Relaxed structures from a DFT study of C substituting for Si at the (103)[010] symmetric tilt grain boundary in C11b WSi2

They can include metastable forms and reference structures, such as a clean host or a free molecule. Learned potentials proposed many of the starting structures, and made any amorphous part.

A slab (CSi139W70), relaxed in r2SCAN with the first 15 atoms held:
210
Lattice="8.029 -6.1993 0 8.029 6.1993 0 0 0 39.41" pbc="T T F"
Si 8.028 -5.709 20.717
W 6.422 -3.69 20.716
W 9.634 -3.69 20.716
Si 4.816 -1.646 20.717
Si 8.028 -1.646 20.717
Si 11.24 -1.646 20.717
Si 3.211 0.49 20.717
Si 6.422 0.49 20.717
Si 9.634 0.49 20.717
Si 12.845 0.49 20.717
W 4.816 2.509 20.716
W 8.028 2.509 20.716
W 11.24 2.509 20.716
Si 6.422 4.553 20.717
Si 9.634 4.553 20.717
Si 3.217 -0.508 6.493
Si 6.428 -0.508 6.493
Si 9.64 -0.508 6.493
Si 12.852 -0.508 6.493
Si 8.034 5.692 6.493
Si 6.421 -4.494 6.585
Si 9.632 -4.494 6.585
Si 4.815 1.706 6.585
Si 8.026 1.706 6.585
Si 11.238 1.706 6.585
W 4.822 -2.531 6.667
W 8.033 -2.531 6.667
W 11.245 -2.531 6.667
W 6.427 3.668 6.667
W 9.639 3.668 6.667
W 1.607 -0.009 8.548
W 4.819 -0.009 8.548
W 8.03 -0.009 8.548
W 11.242 -0.009 8.548
W 14.454 -0.009 8.548
Si 8.031 -4.151 8.562
Si 3.214 -2.097 8.559
Si 6.426 -2.097 8.559
Si 9.637 -2.097 8.559
Si 12.849 -2.097 8.56
Si 3.214 2.048 8.562
Si 6.425 2.048 8.562
Si 9.637 2.048 8.562
Si 12.848 2.048 8.562
Si 8.031 4.103 8.559
Si 8.031 -5.788 10.57
W 6.425 -3.729 10.617
W 9.636 -3.729 10.617
Si 4.819 -1.666 10.594
Si 8.031 -1.666 10.594
Si 11.242 -1.666 10.594
Si 3.213 0.411 10.57
Si 6.425 0.411 10.57
Si 9.636 0.411 10.57
Si 12.848 0.411 10.57
W 4.819 2.47 10.617
W 8.03 2.47 10.617
W 11.242 2.47 10.617
Si 6.425 4.534 10.594
Si 9.636 4.534 10.594
Si 4.819 -3.306 12.606
Si 8.031 -3.306 12.606
Si 11.242 -3.306 12.606
W 3.213 -1.244 12.619
W 6.425 -1.244 12.619
W 9.636 -1.244 12.619
W 12.848 -1.244 12.619
Si 1.607 0.816 12.619
Si 4.819 0.816 12.619
Si 8.03 0.816 12.619
Si 11.242 0.815 12.619
Si 14.454 0.816 12.619
Si 6.425 2.893 12.606
Si 9.636 2.893 12.606
W 8.03 4.956 12.619
W 8.03 -4.952 14.644
Si 6.425 -2.892 14.649
Si 9.636 -2.892 14.649
Si 1.607 -0.812 14.627
Si 4.819 -0.812 14.627
Si 8.03 -0.812 14.627
Si 11.242 -0.812 14.627
Si 14.454 -0.812 14.627
W 3.213 1.247 14.644
W 6.424 1.247 14.644
W 9.636 1.247 14.644
W 12.848 1.247 14.644
Si 4.819 3.307 14.649
Si 8.03 3.307 14.649
Si 11.242 3.307 14.649
Si 6.424 -4.521 16.651
Si 9.636 -4.521 16.651
W 4.819 -2.46 16.666
W 8.03 -2.46 16.666
W 11.242 -2.46 16.666
Si 3.213 -0.406 16.667
Si 6.424 -0.406 16.667
Si 9.636 -0.406 16.666
Si 12.847 -0.406 16.666
Si 4.819 1.678 16.651
Si 8.03 1.678 16.651
Si 11.242 1.678 16.651
W 6.424 3.739 16.666
W 9.636 3.739 16.666
Si 8.03 5.794 16.667
Si 8.03 -4.115 18.688
Si 3.212 -2.034 18.689
Si 6.424 -2.034 18.69
Si 9.636 -2.034 18.69
Si 12.847 -2.034 18.689
W 1.607 0.023 18.677
W 4.819 0.023 18.678
W 8.031 0.023 18.677
W 11.242 0.023 18.677
W 14.453 0.023 18.678
Si 3.212 2.085 18.687
Si 6.424 2.085 18.688
Si 9.636 2.085 18.688
Si 12.847 2.085 18.688
Si 8.03 4.166 18.69
Si 8.027 -4.116 22.747
Si 3.209 -2.035 22.746
Si 6.42 -2.035 22.745
Si 9.632 -2.035 22.745
Si 12.844 -2.035 22.745
Si 3.209 2.083 22.747
Si 6.42 2.084 22.747
Si 9.632 2.084 22.747
Si 12.845 2.084 22.747
Si 8.026 4.165 22.746
W 1.602 0.022 22.755
W 4.812 0.022 22.756
W 8.024 0.023 22.753
W 11.237 0.023 22.753
W 14.449 0.022 22.755
Si 6.423 -4.52 24.784
Si 9.632 -4.522 24.787
W 4.815 -2.461 24.766
W 8.026 -2.461 24.763
W 11.238 -2.461 24.762
Si 3.208 -0.404 24.769
Si 6.42 -0.405 24.766
Si 9.632 -0.405 24.764
Si 12.845 -0.405 24.766
Si 4.813 1.68 24.785
Si 8.026 1.681 24.782
Si 11.239 1.681 24.782
W 6.421 3.739 24.766
W 9.632 3.74 24.766
Si 8.027 5.795 24.769
W 8.029 -4.952 26.799
Si 6.423 -2.894 26.79
Si 9.632 -2.895 26.784
Si 1.603 -0.812 26.815
Si 4.814 -0.812 26.808
Si 8.024 -0.816 26.798
Si 11.24 -0.816 26.798
Si 14.451 -0.812 26.808
W 3.207 1.247 26.799
W 6.421 1.249 26.789
W 12.843 1.249 26.789
W 9.632 1.251 26.788
Si 4.813 3.305 26.791
Si 8.027 3.313 26.789
Si 11.238 3.312 26.789
Si 4.811 -3.29 28.835
W 3.207 -1.232 28.804
W 6.424 -1.236 28.788
W 9.632 -1.241 28.776
W 12.841 -1.236 28.787
Si 1.603 0.835 28.843
Si 4.819 0.823 28.822
Si 8.016 0.827 28.798
Si 11.25 0.827 28.798
Si 14.446 0.824 28.822
Si 6.425 2.909 28.837
Si 9.633 2.914 28.837
W 8.028 4.967 28.804
Si 8.029 -3.303 28.852
Si 11.236 -3.303 28.852
Si 9.633 0.447 30.747
W 6.402 -3.725 30.835
Si 8.031 -1.684 30.839
Si 11.237 -1.685 30.839
W 4.834 2.473 30.835
Si 8.011 -5.785 30.875
W 9.632 -3.653 30.917
Si 4.833 -1.676 30.87
Si 3.226 0.414 30.875
Si 6.436 0.377 30.853
Si 12.829 0.378 30.852
W 8.035 2.483 30.874
W 11.229 2.483 30.869
Si 6.401 4.524 30.869
Si 9.634 4.567 30.862
C 9.634 -1.65 32.349
W 8.165 -0.131 32.688
W 11.105 -0.132 32.688
Si 3.185 -1.974 32.844
W 4.863 -0.064 32.755
W 14.401 -0.062 32.754
W 1.606 0.033 32.752
Si 8.043 4.232 32.84
Si 6.521 -2.07 32.888
Si 12.739 -2.072 32.892
Si 6.424 1.959 32.885
Si 9.64 2.009 32.921
Si 12.839 1.96 32.883
Si 7.884 -4.196 32.953
Si 3.357 2.005 32.958
